Relaxed point defects in Y4PoTe5 (F222)

Each is one defect in a periodic cell, named by the atoms that it adds and removes. Nearby atoms may have rearranged, and its site needn't be the most stable one. Unless it was free, the lattice is the bulk crystal's, which may come from another functional.

Po in place of one Y atom (Po7Te30Y23, charge -1), loosely relaxed in r2SCAN+rVV10:
60
Lattice="12.3829 0 0 6.1915 0 -13.0183 6.1915 13.0184 0" pbc="T T T"
Y 9.372 2.141 -12.974
Po 18.602 6.427 -13.015
Y 9.321 6.521 -12.997
Po 18.6 10.946 -13.015
Y 21.706 10.924 -13.016
Y 15.538 10.902 -12.929
Po 17.926 0.053 -11.747
Te 9.257 0.022 -10.857
Te 15.491 4.321 -10.859
Te 21.682 8.709 -10.861
Y 12.422 4.324 -10.814
Te 9.358 4.356 -10.846
Te 15.532 8.657 -10.834
Y 18.605 8.68 -10.807
Te 15.085 0.008 -10.735
Y 9.23 2.128 -8.702
Te 6.205 2.183 -8.664
Te 12.422 6.495 -8.654
Y 15.499 6.485 -8.654
Te 12.364 2.178 -8.647
Te 18.577 6.523 -8.646
Y 9.348 10.806 -8.595
Te 12.357 10.833 -8.65
Te 18.615 10.827 -8.645
Y 6.194 0.004 -6.583
Te 3.09 0.017 -6.481
Y 6.218 4.29 -6.537
Y 12.39 4.337 -6.483
Te 15.483 4.315 -6.486
Te 9.311 4.355 -6.519
Y 12.385 8.717 -6.52
Te 15.488 8.685 -6.501
Y 18.569 8.678 -6.467
Te 15.491 12.986 -6.513
Y 18.57 13.013 -6.514
Te 9.272 8.641 -6.441
Y 9.288 2.177 -4.382
Te 12.367 2.141 -4.349
Te 6.218 2.153 -4.34
Te 6.182 6.501 -4.346
Te 12.407 6.512 -4.336
Y 15.486 6.506 -4.338
Y 9.284 10.867 -4.318
Te 12.36 10.873 -4.33
Te 18.582 10.87 -4.333
Y 6.221 4.331 -2.207
Te 9.286 4.321 -2.159
Y 12.392 8.698 -2.198
Te 15.453 8.686 -2.153
Te 15.439 13.007 -2.23
Te 3.014 0.003 -2.132
Y 12.313 0.004 -2.112
Te 3.156 4.347 -2.144
Te 9.316 8.707 -2.122
Po 12.475 2.652 -0.226
Po 6.242 10.421 -0.16
Po 6.244 2.079 -0.016
Y 9.366 2.094 -0.004
Y 9.319 6.5 -0.001
Po 6.224 6.602 0.001

Po in place of one Y atom (Po7Te30Y23, charge -3), loosely relaxed in r2SCAN+rVV10:
60
Lattice="12.3829 0 0 6.1915 0 -13.0183 6.1915 13.0184 0" pbc="T T T"
Y 9.286 6.509 -12.988
Po 12.384 6.524 -12.992
Po 18.569 6.486 -12.995
Y 15.678 2.025 -12.897
Y 9.218 2.068 -12.929
Y 21.737 10.95 -12.929
Y 15.306 10.979 -12.902
Po 6.171 0.036 -12.127
Te 9.663 0.014 -10.753
Te 9.327 4.335 -10.832
Y 12.401 4.259 -10.823
Te 15.47 4.347 -10.838
Te 15.481 8.663 -10.837
Te 21.62 8.682 -10.832
Y 18.549 8.754 -10.823
Te 21.267 12.997 -10.755
Y 9.248 2.121 -8.681
Te 6.222 2.182 -8.672
Te 12.404 6.485 -8.654
Y 15.479 6.505 -8.652
Te 18.554 6.531 -8.653
Te 12.346 10.844 -8.672
Y 9.318 10.899 -8.682
Te 12.376 2.211 -8.597
Te 18.571 10.802 -8.594
Y 6.186 0.004 -6.609
Te 15.463 0.029 -6.475
Y 6.215 4.291 -6.537
Te 15.48 4.337 -6.475
Te 9.302 4.353 -6.483
Y 12.379 4.354 -6.455
Te 9.265 8.666 -6.486
Y 12.352 8.729 -6.544
Te 15.471 8.682 -6.481
Y 18.568 8.663 -6.45
Te 15.485 12.991 -6.475
Y 18.569 13.016 -6.509
Te 6.215 2.143 -4.352
Te 12.364 2.152 -4.363
Te 12.348 10.876 -4.355
Te 18.58 10.865 -4.353
Y 9.293 2.168 -4.326
Te 6.177 6.482 -4.331
Te 12.394 6.537 -4.335
Y 15.476 6.511 -4.301
Y 9.269 10.85 -4.329
Te 3.088 0.005 -2.176
Y 6.204 4.277 -2.172
Y 12.367 8.738 -2.176
Te 15.48 13.012 -2.178
Y 12.381 0.007 -2.095
Te 3.164 4.346 -2.136
Te 9.253 4.301 -2.122
Te 9.315 8.711 -2.125
Te 15.411 8.674 -2.133
Po 12.428 2.88 -0.351
Po 6.147 10.182 -0.317
Po 6.227 2.06 -0.017
Y 9.285 6.505 -0.011
Po 12.345 10.956 -0.018

Po in place of one Y atom (Po7Te30Y23, charge -5), relaxed in r2SCAN+rVV10:
60
Lattice="12.3829 0 0 6.1915 0 -13.0183 6.1915 13.0184 0" pbc="T T T"
Po 12.396 2.075 -12.975
Y 9.271 2.157 -12.986
Y 15.526 2.172 -12.957
Y 21.64 6.508 -12.972
Po 12.362 6.633 -12.973
Y 21.658 10.844 -13.011
Po 18.553 10.939 -12.967
Po 18.588 2.126 -12.857
Po 18.542 6.304 -12.942
Te 15.512 8.648 -10.863
Te 21.524 8.666 -10.901
Te 9.331 4.341 -10.85
Y 12.378 4.361 -10.78
Te 15.457 4.38 -10.835
Y 18.545 8.667 -10.807
Te 15.441 12.991 -10.802
Te 21.693 13.006 -10.849
Y 12.367 12.77 -10.374
Te 12.195 9.803 -9.616
Te 6.271 2.42 -8.813
Te 12.296 2.201 -8.666
Te 18.651 10.825 -8.661
Y 9.235 2.17 -8.599
Te 12.458 6.427 -8.567
Y 15.494 6.522 -8.617
Te 18.569 6.549 -8.6
Y 9.477 10.936 -8.59
Po 11.956 12.13 -7.095
Te 15.063 0.393 -6.67
Y 12.447 9.067 -6.65
Te 9.243 0.07 -6.465
Y 6.217 4.25 -6.499
Y 12.393 4.3 -6.454
Te 9.306 4.411 -6.471
Te 15.494 4.359 -6.465
Te 15.561 8.747 -6.5
Y 18.669 8.733 -6.465
Y 18.409 12.96 -6.491
Te 9.343 8.739 -6.43
Y 9.682 11.303 -4.721
Te 12.427 6.609 -4.468
Y 9.214 2.157 -4.366
Te 6.2 2.218 -4.303
Te 12.295 2.21 -4.276
Te 6.162 6.527 -4.342
Y 15.468 6.557 -4.342
Te 18.832 10.875 -4.316
Te 12.566 10.769 -4.04
Y 12.411 0.033 -2.193
Y 6.207 4.337 -2.195
Y 12.316 8.58 -2.154
Te 9.286 8.716 -2.159
Te 3.109 0.034 -2.136
Te 9.332 0.024 -2.126
Te 9.28 4.329 -2.113
Te 3.112 4.355 -2.142
Te 15.448 8.644 -2.12
Po 6.183 10.807 -0.067
Y 9.266 6.545 -0.032
Y 9.263 10.841 -0.004

Po in place of one Y atom (Po7Te30Y23, charge -2, atomic moments summing to 0.6 μB), loosely relaxed in r2SCAN+rVV10:
60
Lattice="12.3829 0 0 6.1915 0 -13.0183 6.1915 13.0184 0" pbc="T T T"
Y 9.324 2.132 -12.956
Y 15.626 2.054 -12.962
Y 9.304 6.518 -12.992
Po 18.585 6.476 -13.005
Po 12.4 6.555 -13.005
Y 21.743 10.933 -12.976
Y 15.456 10.906 -12.922
Po 5.836 0.073 -11.985
Te 9.434 0.021 -10.82
Y 12.416 4.292 -10.813
Te 15.484 4.331 -10.846
Te 9.346 4.353 -10.832
Te 15.508 8.652 -10.83
Y 18.581 8.719 -10.804
Te 21.65 8.692 -10.845
Te 21.256 12.997 -10.764
Y 9.24 2.128 -8.686
Te 6.217 2.185 -8.668
Te 12.347 10.84 -8.661
Te 12.368 2.192 -8.62
Te 12.413 6.486 -8.648
Y 15.488 6.488 -8.647
Te 18.565 6.529 -8.642
Te 18.59 10.821 -8.617
Y 9.332 10.854 -8.643
Y 6.193 0.006 -6.598
Te 15.47 0.024 -6.478
Y 6.218 4.29 -6.536
Y 12.384 4.339 -6.461
Te 15.482 4.32 -6.478
Te 9.307 4.355 -6.497
Te 9.267 8.658 -6.462
Y 12.367 8.723 -6.532
Te 15.479 8.686 -6.495
Y 18.566 8.679 -6.454
Te 15.489 12.986 -6.497
Y 18.571 13.015 -6.504
Y 9.291 2.168 -4.353
Te 6.215 2.147 -4.347
Te 12.365 2.14 -4.349
Te 6.179 6.493 -4.343
Te 12.401 6.524 -4.337
Y 15.481 6.512 -4.325
Y 9.274 10.863 -4.322
Te 12.351 10.878 -4.345
Te 18.582 10.87 -4.337
Y 6.215 4.304 -2.195
Y 12.383 8.722 -2.193
Te 15.439 13.004 -2.212
Te 3.022 0.001 -2.128
Y 12.325 0.004 -2.067
Te 9.264 4.31 -2.14
Te 3.164 4.353 -2.145
Te 9.322 8.696 -2.133
Te 15.433 8.678 -2.145
Po 12.458 2.796 -0.304
Po 6.201 10.273 -0.234
Po 6.244 2.071 -0.014
Y 9.301 6.497 -0.005
Po 12.385 10.947 -0.004

Y in place of one Te atom (Po6Te29Y25, charge +1, atomic moments summing to 1 μB), loosely relaxed in r2SCAN+rVV10:
60
Lattice="12.3829 0 0 6.1915 0 -13.0183 6.1915 13.0184 0" pbc="T T T"
Po 12.427 10.713 -13.004
Y 15.522 10.82 -12.961
Po 18.602 10.96 -12.993
Y 9.302 2.169 -12.93
Y 9.299 6.551 -12.95
Te 15.518 0.008 -10.855
Te 15.479 4.332 -10.868
Te 9.308 8.7 -10.86
Te 15.515 8.65 -10.867
Y 6.215 0.01 -10.835
Te 9.326 4.349 -10.831
Y 12.404 4.33 -10.841
Y 18.608 8.658 -10.803
Te 15.489 13.005 -10.831
Te 12.401 2.18 -8.652
Te 12.424 6.541 -8.698
Y 15.511 6.508 -8.704
Te 18.6 10.825 -8.658
Y 9.307 10.856 -8.7
Te 6.218 2.174 -8.642
Y 9.306 2.165 -8.633
Te 18.591 6.465 -8.62
Te 12.398 10.908 -8.616
Te 3.145 0.038 -6.534
Y 6.274 0.058 -6.451
Y 6.255 4.264 -6.458
Te 15.494 4.319 -6.538
Te 9.302 4.376 -6.509
Y 12.351 4.384 -6.537
Te 9.32 8.672 -6.543
Y 12.415 8.696 -6.529
Te 15.509 8.694 -6.548
Y 18.604 8.666 -6.503
Te 15.51 12.983 -6.498
Y 18.577 12.997 -6.535
Y 9.344 2.169 -4.376
Y 15.488 2.17 -4.368
Te 6.187 6.488 -4.35
Te 12.43 6.525 -4.351
Y 15.505 6.582 -4.371
Y 9.31 10.785 -4.371
Te 12.416 2.206 -4.319
Te 18.622 10.847 -4.344
Te 12.389 10.883 -4.334
Te 3.156 0.01 -2.173
Te 9.303 0.011 -2.205
Te 3.126 4.328 -2.175
Y 6.239 4.321 -2.223
Te 9.269 4.317 -2.211
Te 9.33 8.699 -2.159
Y 12.408 8.693 -2.173
Te 15.487 8.66 -2.156
Y 18.571 12.977 -2.164
Po 6.202 2.044 -0.052
Po 6.201 6.586 -0.056
Y 9.309 2.162 -0.012
Po 12.409 2.291 -0.014
Po 12.41 6.382 -0.004
Y 9.322 6.494 -0.024
Y 15.513 10.878 -0.026

Y in place of one Te atom (Po6Te29Y25, charge +3), loosely relaxed in r2SCAN+rVV10:
60
Lattice="12.3829 0 0 6.1915 0 -13.0183 6.1915 13.0184 0" pbc="T T T"
Po 12.387 2.072 -12.978
Y 15.476 2.199 -12.969
Po 18.591 2.339 -13.001
Po 18.551 6.411 -12.994
Y 9.28 6.529 -12.968
Y 15.454 6.539 -13.009
Po 12.376 6.685 -12.98
Po 12.401 10.771 -12.976
Po 18.579 11.001 -12.975
Y 6.16 0.09 -10.861
Te 9.288 0.039 -10.824
Te 15.498 0.029 -10.806
Te 9.303 4.331 -10.808
Y 12.385 4.376 -10.815
Te 15.472 4.395 -10.827
Te 9.3 8.714 -10.815
Y 18.637 8.67 -10.849
Te 15.501 8.782 -10.771
Y 21.657 10.871 -8.686
Te 6.249 2.172 -8.612
Y 9.315 2.227 -8.609
Te 12.374 2.208 -8.644
Y 15.485 6.458 -8.609
Te 18.556 6.55 -8.628
Te 12.414 6.55 -8.634
Te 12.406 10.904 -8.608
Te 18.559 10.886 -8.639
Y 15.482 10.965 -8.587
Te 15.458 0.043 -6.527
Y 12.41 0.097 -6.485
Y 6.209 4.363 -6.48
Te 9.299 4.36 -6.457
Y 12.392 4.371 -6.479
Te 9.274 8.69 -6.524
Y 6.084 0.087 -6.416
Te 15.489 4.347 -6.442
Y 12.306 8.649 -6.44
Y 18.63 8.663 -6.424
Te 15.472 8.786 -6.444
Te 12.373 10.886 -4.352
Te 18.548 10.916 -4.37
Te 6.252 2.194 -4.297
Te 12.35 2.193 -4.327
Te 6.174 6.538 -4.304
Te 12.405 6.525 -4.299
Y 15.481 6.511 -4.254
Y 9.266 10.863 -4.31
Y 9.304 2.266 -4.24
Te 9.308 0.038 -2.167
Y 12.386 0.029 -2.153
Te 3.084 0.059 -2.188
Te 9.3 8.703 -2.152
Te 3.106 4.367 -2.144
Y 6.177 4.378 -2.12
Te 9.267 4.389 -2.137
Y 12.387 8.72 -2.147
Te 15.463 8.708 -2.137
Y 9.3 10.913 -0.061
Y 3.116 2.226 -0.022
Y 15.49 10.885 0

Y in place of one Te atom (Po6Te29Y25, charge +5), loosely relaxed in r2SCAN+rVV10:
60
Lattice="12.3829 0 0 6.1915 0 -13.0183 6.1915 13.0184 0" pbc="T T T"
Po 12.378 2.051 -12.986
Y 15.471 2.157 -12.958
Po 18.591 2.322 -12.989
Po 18.578 6.378 -13.006
Po 12.4 6.679 -12.986
Po 12.398 10.744 -12.971
Po 18.568 10.973 -12.971
Y 6.155 0.059 -10.869
Te 9.312 4.449 -10.947
Te 15.485 8.647 -10.865
Y 18.657 8.618 -10.879
Te 9.292 0.026 -10.762
Te 15.492 0.002 -10.796
Te 15.485 4.34 -10.829
Y 12.42 4.367 -10.849
Te 9.306 8.69 -10.835
Y 9.263 2.512 -8.829
Y 15.456 10.7 -8.797
Y 21.672 10.812 -8.727
Te 12.258 2.137 -8.64
Y 15.49 6.376 -8.612
Te 12.419 6.513 -8.65
Te 18.561 6.514 -8.636
Te 12.419 10.919 -8.56
Te 18.52 10.892 -8.634
Te 6.295 2.09 -8.541
Te 15.481 0.03 -6.542
Y 12.597 0.083 -6.457
Y 6.192 4.363 -6.457
Y 12.395 4.352 -6.482
Te 9.26 8.666 -6.539
Te 15.456 8.755 -6.487
Te 9.294 4.321 -6.445
Te 15.486 4.291 -6.436
Y 12.289 8.601 -6.446
Y 18.614 8.636 -6.441
Y 5.978 0.054 -6.328
Te 18.539 10.912 -4.394
Te 6.28 2.171 -4.272
Te 12.339 2.162 -4.333
Te 6.164 6.534 -4.301
Te 12.394 6.491 -4.302
Y 15.471 6.496 -4.279
Y 9.256 10.808 -4.305
Te 12.364 10.848 -4.346
Y 9.316 2.35 -4.128
Te 3.08 0.035 -2.193
Te 9.295 0.028 -2.19
Te 15.482 4.352 -2.174
Te 9.293 8.675 -2.153
Te 15.464 8.754 -2.219
Y 12.376 0.003 -2.137
Y 6.167 4.378 -2.116
Te 9.278 4.39 -2.104
Y 12.386 8.691 -2.146
Y 3.116 2.226 -0.078
Y 15.501 6.604 -0.072
Y 9.295 10.897 -0.098
Y 9.287 6.48 -0.024
Y 15.477 10.881 -0.019

Y in place of one Te atom (Po6Te29Y25, charge -1, atomic moments summing to 1 μB), loosely relaxed in r2SCAN+rVV10:
60
Lattice="12.3829 0 0 6.1915 0 -13.0183 6.1915 13.0184 0" pbc="T T T"
Y 9.302 2.16 -12.979
Po 18.596 6.398 -13.007
Y 9.3 6.522 -12.972
Po 12.425 10.722 -13.003
Po 18.608 10.946 -12.985
Te 15.469 4.341 -10.879
Te 15.514 8.649 -10.884
Te 21.68 8.705 -10.876
Te 21.719 13.011 -10.876
Y 6.225 0.009 -10.846
Te 9.32 4.34 -10.833
Y 12.388 4.322 -10.829
Y 18.596 8.666 -10.782
Te 15.491 12.993 -10.832
Te 6.231 2.172 -8.65
Y 9.328 2.157 -8.65
Te 12.425 2.159 -8.659
Te 12.42 6.54 -8.684
Y 15.509 6.497 -8.687
Y 9.309 10.863 -8.685
Te 18.592 6.48 -8.602
Te 18.603 10.835 -8.636
Te 12.397 10.922 -8.598
Te 3.149 0.065 -6.559
Te 15.506 4.301 -6.567
Y 12.397 0.004 -6.495
Y 12.363 4.343 -6.523
Te 9.305 4.375 -6.539
Te 9.315 8.689 -6.526
Y 12.41 8.693 -6.519
Te 15.502 8.675 -6.53
Y 18.601 8.672 -6.48
Te 15.515 12.983 -6.494
Y 6.275 0.078 -6.432
Y 6.263 4.24 -6.435
Y 9.356 2.171 -4.382
Te 12.421 6.515 -4.351
Y 15.501 6.516 -4.363
Y 9.309 10.858 -4.359
Te 12.406 2.231 -4.294
Y 15.461 2.173 -4.343
Te 6.187 6.476 -4.345
Te 18.621 10.844 -4.319
Te 12.395 10.889 -4.327
Te 3.168 0.01 -2.174
Te 9.303 0.022 -2.21
Te 3.118 4.341 -2.169
Y 6.224 4.297 -2.228
Te 9.26 4.323 -2.219
Te 9.336 8.678 -2.188
Y 12.402 8.693 -2.182
Te 15.477 8.656 -2.173
Y 18.591 13.008 -2.187
Po 6.196 6.575 -0.051
Y 15.524 10.871 -0.056
Po 6.205 2.031 -0.035
Y 9.308 2.171 -0.023
Po 12.406 2.295 0.001
Y 9.314 6.51 -0.038
Y 9.32 10.852 -0.003

Y in place of one Te atom (Po6Te29Y25, charge -3), loosely relaxed in r2SCAN+rVV10:
60
Lattice="12.3829 0 0 6.1915 0 -13.0183 6.1915 13.0184 0" pbc="T T T"
Po 18.59 2.304 -12.992
Po 18.591 6.414 -12.989
Y 9.3 6.494 -13.007
Po 12.429 10.721 -13.013
Po 18.609 10.942 -12.986
Te 15.463 4.359 -10.9
Te 15.518 8.652 -10.894
Te 21.675 8.717 -10.888
Te 21.728 12.999 -10.891
Te 9.323 4.337 -10.834
Y 12.383 4.31 -10.824
Y 12.43 13.017 -10.845
Te 15.5 12.981 -10.835
Y 18.6 8.689 -10.75
Y 9.33 2.14 -8.668
Te 12.427 2.145 -8.662
Te 6.232 2.172 -8.653
Te 12.424 6.539 -8.678
Y 15.507 6.496 -8.673
Te 18.588 6.481 -8.584
Te 18.589 10.848 -8.612
Y 9.295 10.887 -8.643
Te 12.392 10.906 -8.591
Te 15.54 0.084 -6.584
Te 15.514 4.284 -6.59
Y 12.377 4.32 -6.523
Te 9.312 4.365 -6.547
Te 9.316 8.695 -6.517
Y 12.405 8.694 -6.502
Te 15.499 8.667 -6.522
Y 18.609 8.69 -6.462
Te 15.52 12.979 -6.51
Y 12.429 0.035 -6.427
Y 6.27 0.092 -6.417
Y 6.264 4.216 -6.413
Y 9.384 2.16 -4.395
Y 15.494 6.464 -4.364
Y 9.276 10.925 -4.355
Y 15.459 2.157 -4.334
Te 12.408 2.28 -4.256
Te 6.179 6.467 -4.334
Te 12.414 6.508 -4.345
Te 18.597 10.83 -4.3
Te 12.388 10.899 -4.326
Te 3.204 0.01 -2.176
Te 9.325 0.02 -2.218
Y 12.443 0.011 -2.213
Te 3.096 4.338 -2.17
Y 6.197 4.275 -2.239
Te 9.234 4.317 -2.22
Te 9.334 8.678 -2.21
Y 12.395 8.694 -2.193
Te 15.467 8.658 -2.192
Y 9.312 6.532 -0.058
Y 15.53 10.86 -0.073
Po 6.208 2.027 -0.021
Y 3.101 2.147 -0.006
Y 9.313 2.159 -0.037
Po 6.191 6.562 -0.047
Y 9.311 10.881 -0.041

Y in place of one Te atom (Po6Te29Y25, charge +2, atomic moments summing to 0.5 μB), loosely relaxed in r2SCAN+rVV10:
60
Lattice="12.3829 0 0 6.1915 0 -13.0183 6.1915 13.0184 0" pbc="T T T"
Y 15.496 2.172 -13.015
Y 9.301 6.55 -12.954
Po 12.425 10.72 -13
Y 15.526 10.814 -12.961
Po 18.601 10.964 -12.997
Y 9.308 2.175 -12.92
Te 15.519 0 -10.853
Te 15.48 4.33 -10.856
Te 9.304 8.685 -10.86
Te 15.517 8.657 -10.857
Y 6.213 0.021 -10.842
Y 12.404 4.331 -10.841
Te 9.322 4.357 -10.829
Y 18.599 8.641 -10.826
Te 15.486 13.006 -10.828
Te 12.398 2.174 -8.651
Te 12.422 6.54 -8.699
Y 15.51 6.509 -8.702
Y 9.322 10.819 -8.727
Te 18.623 10.833 -8.674
Te 6.221 2.169 -8.635
Y 9.306 2.182 -8.643
Te 18.591 6.468 -8.631
Te 12.397 10.913 -8.622
Y 18.549 12.971 -6.574
Te 3.135 0.034 -6.517
Y 6.273 0.027 -6.477
Te 9.311 0 -6.452
Y 6.261 4.285 -6.47
Te 15.5 4.318 -6.531
Te 9.304 4.38 -6.504
Y 12.352 4.39 -6.539
Te 9.319 8.661 -6.547
Y 12.417 8.681 -6.526
Te 15.509 8.7 -6.547
Y 18.599 8.659 -6.504
Y 3.117 2.192 -4.355
Te 6.192 6.489 -4.354
Te 12.431 6.517 -4.352
Y 15.506 6.591 -4.37
Y 9.317 10.76 -4.368
Te 18.625 10.853 -4.354
Y 9.315 2.203 -4.339
Te 12.419 2.173 -4.344
Te 12.388 10.883 -4.342
Te 3.135 0.01 -2.178
Te 9.298 0.018 -2.201
Te 3.139 4.332 -2.174
Y 6.256 4.337 -2.214
Te 9.289 4.332 -2.195
Te 9.332 8.693 -2.152
Y 12.412 8.69 -2.175
Te 15.494 8.663 -2.155
Y 18.555 12.97 -2.15
Po 6.201 2.045 -0.06
Po 12.412 2.288 -0.025
Po 12.411 6.373 -0.014
Y 9.319 6.497 -0.009
Po 6.202 6.593 -0.05
Y 15.505 10.87 -0.026

Y in place of one Te atom (Po6Te29Y25, charge +4, atomic moments summing to 0.4 μB), loosely relaxed in r2SCAN+rVV10:
60
Lattice="12.3829 0 0 6.1915 0 -13.0183 6.1915 13.0184 0" pbc="T T T"
Po 12.382 2.052 -12.991
Y 15.473 2.168 -12.971
Po 18.591 2.322 -13.004
Po 18.563 6.381 -13.006
Po 12.389 6.669 -12.988
Po 12.399 10.747 -12.982
Po 18.572 10.976 -12.979
Y 6.153 0.067 -10.872
Te 9.302 4.363 -10.863
Y 18.643 8.629 -10.872
Te 9.287 0.022 -10.818
Te 15.491 0.003 -10.812
Y 12.398 4.36 -10.835
Te 15.474 4.362 -10.832
Te 9.299 8.694 -10.831
Te 15.492 8.721 -10.81
Te 12.334 2.167 -8.654
Y 9.293 2.326 -8.707
Y 21.671 10.833 -8.714
Y 15.476 10.851 -8.681
Te 6.256 2.13 -8.593
Y 15.485 6.416 -8.615
Te 12.415 6.523 -8.648
Te 18.557 6.523 -8.639
Te 12.412 10.9 -8.598
Te 18.549 10.874 -8.649
Te 15.47 0.027 -6.535
Y 12.496 0.079 -6.484
Te 9.294 4.334 -6.46
Y 6.196 4.352 -6.477
Y 12.391 4.35 -6.49
Te 9.267 8.668 -6.541
Te 15.463 8.766 -6.468
Y 6.042 0.059 -6.391
Te 15.485 4.311 -6.447
Y 12.296 8.614 -6.45
Y 18.621 8.636 -6.437
Te 12.369 10.854 -4.358
Te 18.544 10.902 -4.393
Te 6.265 2.17 -4.297
Te 12.347 2.169 -4.339
Te 6.168 6.525 -4.31
Te 12.399 6.498 -4.308
Y 15.476 6.492 -4.276
Y 9.262 10.827 -4.317
Y 9.31 2.296 -4.197
Te 3.079 0.036 -2.194
Te 9.297 0.025 -2.185
Y 12.375 0.006 -2.155
Te 3.102 4.35 -2.164
Te 9.296 8.676 -2.16
Y 12.386 8.695 -2.152
Te 15.463 8.712 -2.18
Y 6.173 4.366 -2.129
Te 9.271 4.38 -2.127
Y 3.115 2.221 -0.057
Y 9.295 10.889 -0.089
Y 9.276 6.503 -0.01
Y 15.488 6.547 -0.007
Y 15.482 10.873 -0.02

Y in place of one Te atom (Po6Te29Y25, charge -2, atomic moments summing to 0.5 μB), loosely relaxed in r2SCAN+rVV10:
60
Lattice="12.3829 0 0 6.1915 0 -13.0183 6.1915 13.0184 0" pbc="T T T"
Y 9.292 2.151 -12.997
Po 18.592 2.3 -13
Po 18.592 6.408 -12.994
Y 9.295 6.515 -12.98
Po 12.43 10.719 -13.013
Po 18.609 10.942 -12.984
Te 15.473 4.353 -10.892
Te 15.52 8.648 -10.889
Te 21.685 8.712 -10.879
Te 21.712 13.005 -10.885
Te 9.325 4.335 -10.835
Y 12.391 4.319 -10.821
Y 18.604 8.683 -10.759
Y 12.414 13.016 -10.841
Te 15.486 12.991 -10.836
Te 6.237 2.171 -8.651
Te 12.427 2.152 -8.663
Te 12.421 6.542 -8.681
Y 15.507 6.497 -8.681
Y 9.292 10.878 -8.66
Y 9.332 2.145 -8.648
Te 18.591 6.479 -8.59
Te 18.581 10.846 -8.62
Te 12.383 10.896 -8.601
Te 3.168 0.078 -6.582
Te 15.5 4.292 -6.578
Y 12.433 0.02 -6.453
Y 12.362 4.331 -6.529
Te 9.302 4.369 -6.543
Te 9.313 8.693 -6.52
Y 12.407 8.697 -6.508
Te 15.498 8.671 -6.528
Y 18.607 8.682 -6.475
Te 15.527 12.979 -6.502
Y 6.28 0.073 -6.439
Y 6.257 4.227 -6.423
Y 9.385 2.165 -4.389
Y 15.499 6.493 -4.371
Y 9.281 10.898 -4.369
Y 15.46 2.155 -4.346
Te 12.412 2.265 -4.272
Te 6.175 6.475 -4.34
Te 12.413 6.511 -4.349
Te 18.599 10.832 -4.306
Te 12.391 10.9 -4.326
Te 3.203 0.007 -2.169
Te 9.323 0.019 -2.216
Y 12.435 0.003 -2.208
Te 3.104 4.337 -2.168
Y 6.21 4.286 -2.239
Te 9.246 4.318 -2.218
Te 15.47 8.649 -2.182
Te 9.332 8.69 -2.198
Y 12.396 8.695 -2.189
Y 9.312 6.523 -0.05
Po 6.191 6.567 -0.054
Y 15.529 10.867 -0.064
Po 6.205 2.037 -0.029
Y 9.31 2.161 -0.029
Y 9.318 10.863 -0.01

Y in place of one Po atom (Po5Te30Y25, charge +3), loosely relaxed in r2SCAN+rVV10:
60
Lattice="12.3829 0 0 6.1915 0 -13.0183 6.1915 13.0184 0" pbc="T T T"
Po 12.386 2.035 -13.008
Po 12.392 6.605 -13.001
Te 9.223 0.01 -10.912
Y 18.565 4.194 -10.908
Te 9.255 4.296 -10.907
Te 15.485 4.306 -10.887
Te 15.515 8.636 -10.9
Te 21.633 8.636 -10.892
Y 18.575 8.72 -10.916
Y 12.359 12.97 -10.926
Te 21.691 12.993 -10.885
Y 12.38 4.311 -10.835
Te 18.565 6.409 -8.756
Te 6.183 2.122 -8.684
Te 12.377 2.143 -8.716
Te 12.373 6.47 -8.707
Y 15.425 6.523 -8.661
Y 9.29 10.816 -8.705
Te 18.578 10.792 -8.701
Te 12.379 10.866 -8.726
Y 9.327 2.083 -8.647
Te 9.27 4.324 -6.556
Te 15.48 4.29 -6.559
Te 9.296 8.613 -6.56
Y 12.394 8.672 -6.573
Y 18.58 12.991 -6.564
Te 21.665 13.016 -6.559
Y 12.376 4.302 -6.511
Te 15.51 8.69 -6.549
Y 18.608 8.652 -6.523
Y 12.361 12.962 -6.493
Te 15.46 12.953 -6.532
Y 6.182 4.291 -6.448
Y 9.289 2.147 -4.383
Te 12.374 2.131 -4.354
Te 6.19 6.493 -4.363
Te 12.395 6.493 -4.397
Y 15.48 6.482 -4.398
Y 9.3 10.815 -4.417
Te 12.384 10.838 -4.382
Te 18.588 10.807 -4.39
Te 6.196 2.115 -4.34
Y 12.382 8.7 -2.294
Y 18.561 12.931 -2.285
Te 3.11 4.318 -2.178
Y 6.208 4.318 -2.209
Te 9.306 4.282 -2.157
Te 9.313 8.664 -2.216
Te 15.455 8.667 -2.225
Te 9.22 13.002 -2.223
Te 15.524 13.005 -2.19
Y 3.102 2.103 -0.1
Po 12.389 6.324 -0.149
Y 3.151 6.544 -0.077
Y 9.246 6.528 -0.095
Po 6.184 10.717 -0.063
Po 12.376 10.952 -0.073
Y 9.318 2.088 -0.033
Y 9.276 10.834 -0.032
Y 15.472 10.821 -0.033
